Relaxed structures from a DFT study of these cases:
- an O vacancy near the interface of amorphous Al2O3 on amorphous InGaZn4O7
- an O vacancy with added 2 H near the interface of amorphous Al2O3 on amorphous InGaZn4O7

They can include metastable forms and reference structures, such as a clean host or a free molecule. Learned potentials proposed many of the starting structures, and made any amorphous part.

A periodic cell (Al52Ga11H2In11O154Zn44, charge +4), relaxed in HSE06:
274
Lattice="11 0 0 0 11 0 0 0 25.5228" pbc="T T T"
Al 3.695 1.305 0.002
Zn 3.589 4.312 0.086
Zn 0.627 1.298 0.193
O 5.553 3.87 0.199
O 8.626 7.708 0.188
Al 10.752 4.528 0.333
Zn 2.284 6.96 0.407
Zn 10.572 7.854 0.449
Zn 5.159 8.621 0.419
Ga 6.718 0.464 0.537
O 7.096 9.7 0.594
In 7.642 5.8 0.716
O 3.265 8.809 0.791
Zn 8.67 2.306 1.418
O 3.036 5.566 1.424
O 6.074 7.175 1.446
O 3.974 1.869 1.661
O 10.485 1.542 1.807
O 6.915 1.35 2.131
O 7.801 3.967 2.084
O 10.915 4.433 2.117
O 0.921 7.576 2.097
In 7.785 8.425 2.139
In 5.763 3.172 2.271
Zn 4.503 6.5 2.363
Zn 1.391 5.663 2.555
O 8.724 6.574 2.575
Zn 2.414 8.886 2.608
Zn 10.704 10.876 2.74
Ga 3.103 0.966 3.016
O 9.569 9.332 2.971
O 1.712 10.691 2.988
Zn 0.362 2.766 3.165
O 4.923 4.858 3.296
Zn 10.527 7.664 3.507
O 3.844 7.898 3.61
In 8.955 4.806 3.652
O 6.992 9.563 3.664
O 2.207 2.417 3.816
O 4.419 10.997 3.84
Zn 6.347 0.609 3.852
O 5.523 2.503 4.376
O 1.983 5.474 4.434
Zn 5.293 8.963 4.446
In 3.467 3.868 4.577
Ga 8.684 9.999 4.604
O 10.223 3.393 4.695
O 10.318 0.162 4.761
Zn 5.784 5.746 4.809
O 0.996 8.441 4.836
O 9.97 6.348 5.025
Zn 1.145 10.407 4.983
Zn 2.658 7.309 5.057
O 7.594 5.019 5.284
O 7.699 0.404 5.37
O 6.377 7.382 5.571
Zn 4.291 0.524 5.707
In 0.392 4.87 5.698
Zn 9.416 1.551 5.88
Ga 8.159 6.875 5.901
O 8.953 8.661 5.857
O 4.647 4.658 6.039
In 6.445 3.247 6.143
O 2.415 0.22 6.218
O 5.042 9.755 6.23
In 10.821 8.049 6.524
O 1.759 3.603 6.658
O 3.284 7.738 6.833
Zn 1.484 1.695 6.927
Zn 6.649 10.746 6.894
O 5.407 1.443 7.067
O 8.173 2.452 7.12
Zn 5.363 8.099 7.207
O 0.516 6.222 7.381
Zn 2.872 9.618 7.409
O 10.697 1.45 7.57
O 8.611 6.856 7.747
O 0.876 9.266 7.772
Zn 4.625 5.12 7.904
O 6.186 4.027 8.177
Zn 2.214 6.941 8.172
O 6.775 9.55 8.431
Zn 9.659 2.838 8.471
Ga 1.898 3.874 8.489
Zn 4.186 1.233 8.557
O 5.508 6.747 8.589
Zn 0.075 10.815 8.559
Zn 6.906 2.303 8.688
Zn 7.22 5.64 8.707
Zn 10.16 5.768 8.799
O 2.542 2.193 8.899
O 3.021 5.215 8.979
O 3.817 10.339 9.024
O 8.739 4.488 9.204
In 8.377 8.457 9.179
O 0.333 4.073 9.395
O 9.491 10.176 9.656
O 5.66 1.391 9.931
O 2.395 7.636 9.987
Zn 5.646 10.242 9.966
O 8.507 2.067 10.087
O 10.227 7.219 10.143
O 1.169 0.058 10.226
Zn 5.589 7.454 10.36
O 7.466 7.061 10.486
Ga 8.431 0.349 10.701
Zn 3.268 5.926 10.773
In 2.81 9.713 10.791
In 2.094 1.803 10.94
Ga 8.338 3.791 10.874
Ga 0.829 7.438 10.919
Zn 0.279 4.465 11.32
O 4.668 8.82 11.3
Zn 10.77 10.184 11.284
O 7.102 10.292 11.251
Ga 5.394 2.443 11.384
O 3.706 3.226 11.442
O 6.591 3.881 11.403
O 9.46 4.928 11.812
Zn 8.892 6.919 11.819
O 1.453 5.968 11.969
O 1.04 8.915 11.964
O 3.215 0.456 12.075
O 0.55 2.69 12.094
O 4.696 6.021 12.111
O 9.548 0.354 12.193
Zn 6.454 5.312 12.731
O 9.231 8.555 12.786
Ga 10.038 1.866 13.032
Zn 3.999 4.278 13.007
Zn 4.67 7.855 13.011
Zn 7.629 9.618 12.968
O 5.591 1.645 13.126
O 8.462 2.827 13.259
Al 3.972 0.932 13.585
O 7.913 6.146 13.694
Al 1.816 6.355 13.73
Zn 10.881 8.801 13.652
Zn 9.2 4.694 13.768
O 2.917 7.75 13.854
Zn 1.339 2.956 13.984
O 6.213 8.346 14.125
Ga 6.896 2.474 14.213
O 2.558 4.804 14.158
O 5.963 4.14 14.34
O 3.21 2.342 14.38
O 4.058 10.306 14.441
O 0.048 1.535 14.465
O 10.842 4.24 14.51
O 0.403 7.035 14.535
O 7.056 10.64 14.528
O 1.087 9.947 14.643
Al 2.648 9.222 14.79
Al 7.409 7.289 14.95
Al 5.622 9.816 15.244
Al 0.267 0.221 15.555
Al 3.279 3.834 15.58
Al 7.992 0.147 15.873
O 7.683 1.86 15.867
O 8.847 7.928 15.904
O 9.659 10.574 15.881
Al 10.489 7.166 15.999
Al 5.864 4.739 16.087
Al 10.957 4.072 16.217
O 4.058 5.435 16.152
O 6.54 6.422 16.189
O 4.786 3.185 16.435
O 1.672 3.468 16.394
O 2.807 8.761 16.505
O 5.457 0.188 16.598
H 3.76 8.694 16.745
O 5.525 8.73 16.717
O 10.189 5.64 16.77
O 7.47 4.226 16.914
O 0.971 0.715 16.997
O 0.074 8.403 17.108
Al 9.364 9.29 17.107
O 9.921 3.152 17.248
Al 5.044 1.706 17.328
O 7.713 10.186 17.342
Al 8.089 2.62 17.479
Al 1.73 2.089 17.604
Al 8.676 5.277 17.683
Al 3.553 5.981 17.728
Al 6.308 7.328 17.801
Al 6.002 10.029 17.934
O 3.395 1.543 18.031
H 3.786 3.744 17.997
Al 1.657 8.611 17.973
O 6.402 2.299 18.356
O 3.175 4.384 18.383
O 7.768 6.528 18.537
O 2.398 7.055 18.465
O 5.054 6.311 18.556
O 8.992 1.698 18.849
O 9.605 9.576 18.843
O 2.235 10.023 18.855
O 1.129 2.826 19.076
Al 10.278 3.027 19.137
O 6.033 8.663 19.097
O 9.135 4.468 19.226
O 5.182 0.052 19.288
Al 3.392 0.281 19.287
Al 9.268 0.152 19.579
Al 5.923 3.006 19.876
Al 2.533 3.949 20.022
O 0.822 8.36 19.985
O 1.134 5.268 20.077
Al 10.078 8.457 20.087
O 6.536 4.617 20.19
Al 8.179 5.609 20.23
Al 5.254 5.804 20.246
O 4.121 2.95 20.314
Al 2.073 6.869 20.319
O 10.862 0.295 20.427
O 9.355 6.975 20.466
Al 1.31 10.094 20.505
Al 5.119 8.536 20.608
O 7.892 10.796 20.627
O 3.605 5.484 20.719
Al 6.214 0.218 20.846
O 2.615 0.315 20.859
O 3.374 8.227 20.919
O 10.482 3.021 20.995
O 6.131 1.933 21.249
O 5.941 7.073 21.242
Al 0.438 4.436 21.445
O 9.655 9.169 21.662
O 5.4 9.895 21.663
Al 10.831 1.474 21.793
O 2.1 3.764 21.909
Al 4.548 2.48 22.002
O 8.414 5.553 22.067
O 1.865 6.624 22.131
Al 9.088 7.281 22.22
Al 8.494 10.413 22.329
O 1.106 9.929 22.383
Al 2.479 0.235 22.646
O 9.312 1.089 22.586
Al 3.334 5.307 22.563
Al 3.018 8.02 22.744
O 4.111 1.033 22.854
O 1.2 1.56 22.942
O 4.779 4.026 22.86
O 10.766 4.82 23.011
O 7.696 7.973 22.994
O 6.943 0.205 23.087
Al 6.051 7.19 23.143
O 4.273 6.784 23.159
O 10.498 7.451 23.288
O 7.582 3.343 23.425
Al 8.944 4.583 23.408
Al 10.731 9.244 23.418
Al 5.185 10.464 23.435
O 3.372 9.75 23.49
Al 7.951 1.62 23.583
Al 1.712 3.216 23.746
Al 0.872 6.319 23.68
O 9.097 9.883 23.948
O 2.305 5.004 24.038
Al 6.098 4.2 24.067
O 5.829 8.796 24.138
O 6.64 5.85 24.23
O 2.011 7.798 24.231
Al 7.79 8.859 24.594
O 3.115 2.696 24.693
Al 2.207 9.513 25.01
O 5.12 0.328 25.133
O 0.468 3.118 25.07
O 0.397 9.475 25.115
O 9.116 4.681 25.177
O 8.071 1.454 25.301
O 2.247 0.288 25.407
O 0.412 6.099 25.436

A periodic cell (Al52Ga11H2In11O154Zn44, charge +2), relaxed in HSE06:
274
Lattice="11 0 0 0 11 0 0 0 25.5228" pbc="T T T"
Al 3.624 1.361 0.035
Zn 3.578 4.4 0.043
Zn 0.557 1.35 0.175
O 5.527 3.901 0.157
O 8.562 7.768 0.168
Al 10.69 4.596 0.344
Zn 2.242 6.987 0.372
Zn 10.517 7.919 0.418
Zn 5.096 8.655 0.373
Ga 6.646 0.507 0.495
O 6.997 9.737 0.572
In 7.575 5.834 0.657
O 3.208 8.855 0.773
Zn 8.625 2.308 1.395
O 3.001 5.618 1.424
O 6.022 7.211 1.411
O 3.965 1.881 1.692
O 10.436 1.567 1.817
O 6.877 1.37 2.1
O 7.782 3.989 2.052
O 10.868 4.486 2.13
O 0.883 7.609 2.089
In 7.748 8.455 2.104
In 5.739 3.203 2.241
Zn 4.473 6.532 2.358
Zn 1.37 5.705 2.565
O 8.676 6.6 2.556
Zn 2.38 8.901 2.602
Zn 10.7 10.901 2.756
O 9.541 9.36 2.94
Ga 3.069 0.97 3.034
O 1.683 10.693 3.029
Zn 0.34 2.793 3.152
O 4.903 4.884 3.281
Zn 10.489 7.687 3.508
In 8.953 4.824 3.623
O 3.81 7.916 3.609
O 6.965 9.582 3.634
O 4.403 0.012 3.838
Zn 6.315 0.635 3.834
O 2.18 2.436 3.813
O 5.519 2.54 4.354
O 1.974 5.454 4.438
Zn 5.287 8.956 4.425
In 3.478 3.86 4.574
Ga 8.655 10.003 4.584
O 10.219 3.394 4.695
O 10.292 0.16 4.766
Zn 5.778 5.734 4.806
O 0.952 8.396 4.842
O 9.97 6.319 5.018
Zn 2.628 7.302 5.056
Zn 1.082 10.35 5.056
O 7.676 0.418 5.341
O 7.591 5.011 5.268
O 6.371 7.374 5.549
Zn 4.267 0.485 5.72
In 0.399 4.84 5.72
O 8.94 8.64 5.796
Zn 9.405 1.539 5.891
Ga 8.149 6.864 5.883
In 6.442 3.236 6.149
O 4.643 4.655 6.05
O 2.403 0.213 6.201
O 5.072 9.742 6.199
In 10.781 7.977 6.556
O 1.781 3.571 6.699
O 3.266 7.707 6.829
Zn 1.455 1.669 6.896
Zn 6.637 10.783 6.886
O 5.379 1.457 7.039
O 8.172 2.44 7.119
Zn 5.323 8.104 7.19
O 0.561 6.175 7.399
Zn 2.789 9.575 7.428
O 10.697 1.443 7.589
O 0.795 9.379 7.609
O 8.703 6.881 7.721
Zn 4.666 5.119 7.925
O 6.229 4.03 8.179
Zn 2.313 6.801 8.209
O 6.78 9.652 8.445
Zn 9.676 2.841 8.48
Ga 1.94 3.805 8.539
O 5.587 6.752 8.53
Zn 4.195 1.184 8.558
Zn 0.066 10.816 8.634
Zn 6.932 2.31 8.723
Zn 7.288 5.638 8.739
Zn 10.239 5.737 8.889
O 3.825 10.305 8.936
O 2.576 2.146 9.015
O 3.108 5.101 9.096
In 8.319 8.478 9.118
O 8.779 4.474 9.24
O 0.369 4.02 9.425
O 9.506 10.093 9.675
O 5.655 1.394 9.928
O 2.408 7.707 9.86
Zn 5.684 10.231 10.047
O 8.538 2.035 10.056
O 10.424 7.093 10.269
O 1.139 10.947 10.298
O 7.541 7.073 10.431
Zn 5.547 7.293 10.381
Ga 8.524 0.333 10.728
In 2.836 9.617 10.686
Ga 8.399 3.723 10.932
In 2.112 1.669 11.021
Ga 1.073 7.266 10.985
Zn 3.521 5.129 11.073
O 4.75 8.85 11.233
O 7.149 10.376 11.345
Ga 5.431 2.417 11.405
O 6.63 3.837 11.389
Zn 0.358 4.374 11.368
Zn 10.747 9.909 11.367
O 3.774 3.243 11.684
O 9.545 4.88 11.81
Zn 8.985 6.915 11.767
O 3.422 0.317 11.896
O 4.925 6.151 11.943
O 1.711 5.753 11.976
O 1.211 8.768 12.037
O 9.689 0.352 12.148
O 0.682 2.635 12.177
Zn 6.431 5.271 12.743
O 9.406 8.617 12.679
Zn 4.805 7.911 12.942
Zn 7.783 9.64 13.011
O 5.631 1.567 13.134
Ga 10.157 1.841 13.063
O 8.523 2.741 13.114
Al 4.073 0.573 13.487
O 7.964 6.134 13.639
Zn 0.041 8.609 13.684
Zn 4.174 3.406 13.762
Zn 9.253 4.721 13.751
Al 1.968 6.101 13.754
O 3.15 7.436 14.005
O 6.392 8.358 14.098
Ga 7.047 2.337 14.155
Zn 1.471 2.704 14.214
O 3.193 1.802 14.306
O 6.086 4.029 14.326
O 0.426 6.79 14.305
O 0.129 1.239 14.438
O 2.667 4.58 14.371
O 4.213 10 14.396
O 10.733 3.9 14.484
O 7.22 10.704 14.602
O 1.273 9.664 14.835
Al 7.577 7.278 14.961
Al 2.855 8.903 14.983
H 4.039 6.4 15.228
Al 5.823 9.794 15.253
Al 0.34 10.989 15.577
O 7.763 1.906 15.827
O 9.091 7.746 15.852
Al 8.11 0.2 16.018
Al 5.963 4.72 16.048
O 4.19 5.812 15.994
Al 0.03 6.808 16.028
O 9.679 10.397 15.956
O 6.627 6.407 16.149
Al 10.826 3.874 16.202
Al 3.007 4.31 16.207
O 1.533 3.248 16.322
O 4.623 3.374 16.293
H 1.576 6.023 16.297
O 5.349 0.203 16.569
O 3.114 8.315 16.624
O 10.128 5.462 16.691
O 6.415 8.931 16.695
O 7.462 4.207 16.951
Al 9.678 8.97 17
O 0.872 0.544 17.073
O 0.298 8.25 17.078
Al 4.87 1.821 17.163
O 9.87 2.943 17.281
Al 7.988 2.566 17.549
Al 1.605 1.973 17.587
Al 8.629 5.334 17.644
Al 3.475 6.545 17.561
O 7.736 0.019 17.756
Al 6.402 7.461 17.779
O 3.293 1.543 17.945
O 3.016 4.807 17.923
Al 1.857 8.67 17.883
Al 6.083 10.268 18
O 6.204 2.398 18.227
O 5.032 6.504 18.426
O 7.777 6.603 18.518
O 2.378 7.237 18.701
O 9.451 9.442 18.687
O 2.225 10.063 18.844
O 1.108 2.961 18.952
O 5.891 8.809 19.043
O 8.803 1.911 19.092
Al 10.209 3.077 19.152
O 9.162 4.574 19.185
O 5.111 0.174 19.334
Al 8.938 0.154 19.265
Al 3.348 0.355 19.274
Al 2.508 4.22 19.52
Al 5.758 3.127 19.753
O 3.955 3.147 20.086
O 6.462 4.726 20.081
O 1.124 5.308 20.099
Al 5.19 5.947 20.113
O 0.71 8.443 20.147
Al 9.983 8.538 20.087
Al 8.159 5.65 20.201
O 10.669 0.268 20.262
Al 1.991 6.985 20.393
Al 1.176 10.172 20.439
O 9.274 7.044 20.468
O 3.559 5.599 20.635
Al 5.016 8.664 20.584
O 7.748 10.812 20.567
O 2.444 0.447 20.794
Al 6.112 0.375 20.909
O 10.546 3.022 20.968
O 3.292 8.353 21
O 5.895 2.1 21.166
O 5.852 7.186 21.188
Al 0.576 4.357 21.448
Al 10.751 1.42 21.695
O 9.526 9.212 21.667
O 5.278 10.007 21.659
Al 4.231 2.663 21.852
O 2.211 3.763 22.041
O 8.386 5.572 22.048
O 1.832 6.65 22.164
Al 9.024 7.319 22.209
Al 8.4 10.496 22.241
O 0.936 10.112 22.36
O 9.23 1.135 22.527
Al 3.287 5.351 22.526
Al 2.35 0.342 22.592
O 3.957 1.168 22.767
O 4.718 4.11 22.811
Al 2.98 8.086 22.773
O 6.827 0.345 22.969
O 1.071 1.636 22.951
O 10.794 4.82 22.975
O 7.626 7.963 23.007
Al 5.974 7.239 23.095
O 4.214 6.841 23.161
O 10.44 7.51 23.277
O 7.561 3.399 23.395
Al 8.963 4.594 23.356
Al 10.612 9.331 23.38
Al 5.057 10.579 23.39
Al 7.893 1.678 23.54
O 3.248 9.866 23.489
Al 0.817 6.367 23.67
Al 1.652 3.283 23.784
O 8.957 9.965 23.906
Al 6.048 4.236 23.996
O 2.279 5.1 24.089
O 5.746 8.886 24.085
O 6.541 5.897 24.21
O 1.936 7.885 24.23
Al 7.698 8.902 24.559
O 3.027 2.75 24.758
Al 2.119 9.589 25.012
O 5.049 0.424 25.077
O 0.401 3.181 25.106
O 9.079 4.748 25.132
O 0.298 9.559 25.084
O 8.007 1.484 25.26
O 0.344 6.163 25.43
O 2.18 0.335 25.511

A periodic cell (Al52Ga11H2In11O154Zn44), relaxed in HSE06:
274
Lattice="11 0 0 0 11 0 0 0 25.5228" pbc="T T T"
Al 3.619 1.353 0.042
Zn 3.568 4.397 0.045
Zn 0.551 1.342 0.186
O 5.517 3.892 0.171
O 8.557 7.761 0.17
Al 10.691 4.585 0.338
Zn 2.227 6.996 0.39
Zn 10.512 7.914 0.424
Zn 5.087 8.641 0.379
Ga 6.641 0.504 0.504
O 6.999 9.736 0.571
In 7.57 5.824 0.674
O 3.203 8.857 0.778
Zn 8.611 2.302 1.419
O 2.99 5.617 1.423
O 6.006 7.203 1.42
O 3.951 1.867 1.698
O 10.425 1.559 1.818
O 6.863 1.37 2.105
O 7.759 3.982 2.064
O 10.864 4.475 2.12
O 0.871 7.605 2.082
In 7.74 8.449 2.104
In 5.706 3.197 2.268
Zn 4.455 6.524 2.377
O 8.65 6.584 2.546
Zn 1.357 5.699 2.568
Zn 2.361 8.914 2.614
Zn 10.717 10.892 2.776
O 9.532 9.357 2.915
O 1.672 10.692 3.018
Ga 3.046 0.964 3.054
Zn 0.323 2.786 3.157
O 4.851 4.87 3.301
Zn 10.476 7.693 3.52
In 8.928 4.82 3.636
O 3.788 7.921 3.608
O 6.949 9.594 3.61
O 4.394 0.015 3.841
O 2.166 2.451 3.792
Zn 6.294 0.649 3.852
O 5.529 2.541 4.363
O 1.949 5.47 4.436
Zn 5.279 8.956 4.418
In 3.416 3.86 4.647
Ga 8.629 10.013 4.562
O 10.188 3.384 4.685
O 10.257 0.156 4.753
Zn 5.745 5.711 4.815
O 0.899 8.368 4.842
O 9.951 6.292 5.002
Zn 2.591 7.322 5.056
Zn 0.979 10.307 5.205
O 7.665 0.428 5.334
O 7.568 5.015 5.277
O 6.328 7.37 5.516
Zn 4.253 0.471 5.738
In 0.373 4.832 5.722
O 8.908 8.617 5.726
Zn 9.393 1.548 5.899
Ga 8.098 6.865 5.879
O 4.637 4.643 6.076
O 2.394 0.213 6.166
In 6.426 3.222 6.182
O 5.115 9.757 6.18
O 1.797 3.597 6.64
In 10.709 7.929 6.573
O 3.232 7.758 6.817
Zn 6.64 10.828 6.909
O 5.356 1.468 7.038
Zn 1.498 1.661 6.977
O 8.145 2.425 7.141
Zn 5.294 8.139 7.185
O 0.542 6.168 7.4
O 0.702 9.485 7.43
O 10.674 1.467 7.548
Zn 2.731 9.603 7.453
O 8.729 6.923 7.693
Zn 4.691 5.136 7.956
O 6.249 4.051 8.195
Zn 2.319 6.786 8.187
Zn 9.675 2.842 8.493
Ga 1.977 3.809 8.513
O 5.616 6.786 8.489
O 6.783 9.7 8.46
Zn 4.211 1.206 8.604
Zn 0.022 10.839 8.61
O 2.469 2.051 8.781
Zn 6.934 2.343 8.798
Zn 7.313 5.646 8.799
Zn 10.265 5.711 8.94
O 3.803 10.316 8.913
O 3.1 5.14 9.045
In 8.308 8.505 9.123
O 8.794 4.462 9.268
O 0.408 4.006 9.422
O 9.509 10.101 9.668
O 2.329 7.778 9.789
O 5.668 1.389 9.967
O 8.563 2.026 10.06
Zn 5.701 10.282 10.089
O 1.12 10.931 10.241
O 10.432 7.078 10.293
Zn 5.561 7.334 10.346
O 7.561 7.073 10.39
In 2.846 9.62 10.689
Ga 8.545 0.339 10.762
In 2.07 1.659 10.922
Ga 8.393 3.688 10.995
Ga 1.091 7.26 10.996
O 3.6 3.11 11.084
Zn 3.554 5.055 11.142
O 4.77 8.89 11.214
O 6.609 3.839 11.349
Ga 5.316 2.489 11.431
Zn 0.37 4.381 11.389
Zn 10.747 9.887 11.365
O 7.197 10.337 11.359
O 9.55 4.864 11.829
O 4.946 6.222 11.833
Zn 8.955 6.895 11.796
O 3.394 0.314 11.863
O 1.736 5.754 11.976
O 1.211 8.778 12.025
O 9.735 0.344 12.154
O 0.674 2.628 12.156
O 9.429 8.613 12.686
H 4.659 4.173 12.818
Zn 6.268 5.17 12.834
Zn 4.812 7.892 12.938
O 8.506 2.674 13.027
Zn 7.805 9.626 13.041
O 5.612 1.581 13.145
Ga 10.179 1.852 13.073
Al 4.056 0.568 13.449
O 7.934 6.188 13.572
Zn 0.069 8.589 13.698
Zn 9.132 4.705 13.767
Al 2.029 6.124 13.771
O 3.101 7.53 13.868
Zn 4.231 3.343 14.077
O 6.403 8.366 14.115
O 3.12 1.758 14.249
Ga 7.082 2.332 14.176
Zn 1.466 2.777 14.188
O 0.471 6.782 14.339
O 2.541 4.578 14.439
O 4.233 10.018 14.381
O 0.146 1.26 14.453
O 10.602 3.844 14.489
O 6.482 4.066 14.523
O 7.24 10.703 14.627
Al 7.62 7.289 14.946
Al 2.879 8.902 14.948
O 1.287 9.671 14.851
Al 5.826 9.786 15.256
Al 0.376 0.011 15.584
O 9.143 7.785 15.828
O 7.812 1.893 15.858
Al 8.14 0.193 16.039
O 9.715 10.416 15.986
O 4.571 3.225 16.139
Al 5.961 4.806 16.098
O 4.324 5.676 16.075
Al 0.067 6.79 16.054
Al 10.792 3.86 16.198
Al 3.032 4.355 16.228
O 6.805 6.428 16.231
O 1.504 3.282 16.359
H 1.597 6.04 16.396
O 5.34 0.17 16.581
O 3.161 8.326 16.587
O 10.101 5.463 16.686
O 6.413 8.931 16.715
Al 9.732 8.975 17.001
O 0.88 0.563 17.094
Al 4.841 1.782 17.133
O 7.393 4.205 17.118
O 0.334 8.233 17.109
O 9.858 2.946 17.314
Al 3.579 6.49 17.504
Al 1.603 2.002 17.596
Al 7.967 2.562 17.569
Al 8.603 5.351 17.659
O 7.745 0.005 17.776
Al 6.457 7.471 17.805
Al 1.929 8.631 17.848
O 3.285 1.537 17.964
O 3.063 4.745 17.98
Al 6.091 10.253 18
O 6.153 2.35 18.226
O 5.083 6.539 18.476
O 7.811 6.622 18.601
O 2.469 7.211 18.679
O 9.474 9.426 18.7
O 2.232 10.03 18.838
O 1.104 2.939 19
O 8.787 1.905 19.119
O 5.967 8.82 19.083
Al 10.198 3.078 19.16
O 9.189 4.588 19.207
O 5.098 0.138 19.345
Al 8.941 0.141 19.267
Al 3.34 0.332 19.263
Al 2.511 4.19 19.548
Al 5.752 3.108 19.744
O 3.958 3.117 20.129
O 6.466 4.696 20.105
O 1.139 5.31 20.099
Al 5.209 5.931 20.128
Al 10.01 8.51 20.093
Al 8.177 5.646 20.216
O 0.737 8.416 20.162
O 10.679 0.258 20.273
Al 2.03 6.97 20.368
Al 1.186 10.149 20.428
O 9.34 7.009 20.511
Al 5.046 8.647 20.587
O 7.76 10.804 20.581
O 3.581 5.581 20.662
O 2.453 0.415 20.795
Al 6.113 0.348 20.884
O 10.527 3.027 20.989
O 3.322 8.338 21.004
O 5.92 2.073 21.164
O 5.867 7.169 21.214
Al 0.559 4.372 21.443
Al 10.755 1.42 21.692
O 9.533 9.201 21.671
O 5.303 9.989 21.673
Al 4.279 2.632 21.864
O 2.182 3.774 22.045
O 8.361 5.575 22.07
O 1.842 6.649 22.161
Al 9.034 7.314 22.228
Al 8.409 10.488 22.249
O 0.948 10.091 22.368
O 9.241 1.126 22.542
Al 3.284 5.337 22.527
Al 2.357 0.322 22.588
O 3.968 1.148 22.772
O 4.718 4.084 22.831
Al 2.989 8.069 22.77
O 1.082 1.621 22.942
O 6.84 0.327 23.003
O 10.778 4.837 22.974
O 7.631 7.959 23.02
Al 5.98 7.226 23.105
O 4.219 6.823 23.178
O 10.445 7.509 23.298
O 7.559 3.386 23.408
Al 8.956 4.592 23.363
Al 10.622 9.324 23.383
Al 5.069 10.566 23.395
O 3.259 9.851 23.491
Al 7.901 1.666 23.554
Al 0.825 6.363 23.67
Al 1.654 3.268 23.775
O 8.968 9.955 23.913
Al 6.046 4.224 24.014
O 2.276 5.09 24.093
O 5.747 8.871 24.096
O 6.542 5.885 24.227
O 1.943 7.875 24.233
Al 7.7 8.901 24.565
O 3.025 2.741 24.76
Al 2.122 9.582 25.009
O 5.046 0.417 25.085
O 0.396 3.169 25.092
O 9.075 4.739 25.139
O 0.303 9.55 25.089
O 8.011 1.478 25.275
O 0.342 6.154 25.428
O 2.174 0.331 25.493
